ScHgAlC2 (P-4m2)

ScHgAlC2 was derived from ScZnInC2 (P-4m2; itself a randomly generated crystal) by replacing In by Al, then replacing Zn by Hg.

The geometry is from PBEsol (GPAW, 550 eV cutoff) under symmetry constraints. Values from the machine-learned potential SevenNet-0 and rVV10 (VASP) follow a separate relaxation.

Computing times, on virtual CPUs of a shared server
Method | k-points | One run
PBEsol (GPAW) | 11×11×8 | 93 s on 2 CPUs
rVV10 (VASP) | 11×11×8 | not given
r2SCAN (VASP) | 11×11×8 | not given
SevenNet-0 | n/a | under 1 s on 1 CPU
One run is the wall time to compute the 5-atom cell from scratch, at fixed geometry with those k-points, plus any analysis of its bands, orbitals and charges, which differs between methods.

A machine-learned potential finds that this structure, once disturbed, distorts and gains at least 465 meV per atom. The density of states is a broadened average over interpolated bands, and can be 20% or more from the value at the Fermi level itself. The orbitals' densities at the program's own Fermi level add up to more than the PBEsol density of states. Two such values in three are over 10% too low, and some by half. The formation energy's elemental references include diamond-cubic C.

Tetragonal, P-4m2 (No. 115), with a = 3.846 Å, c = 5.143 Å
C 2g (0, 1/2, 0.238)
Sc 1c (1/2, 1/2, 1/2)
Hg 1d (0, 0, 1/2)
Al 1a (0, 0, 0)

Method | Formation energy (eV/atom) | Volume per atom (Å³) | Density of states at E_F (states/eV per atom)
PBEsol | 0.783 | 15.22 | 0.05
SevenNet-0 | 0.668 | 15.23 | n/a
rVV10 | 0.821 | 16.06 | 0.09

It has no band gap in PBEsol, and the states at the Fermi level are mainly C p and Sc d.

At 0 K, SevenNet-0 finds it unstable, with imaginary vibration at the zone centre (down to 84i cm⁻¹). In PBEsol it is unstable against its elements.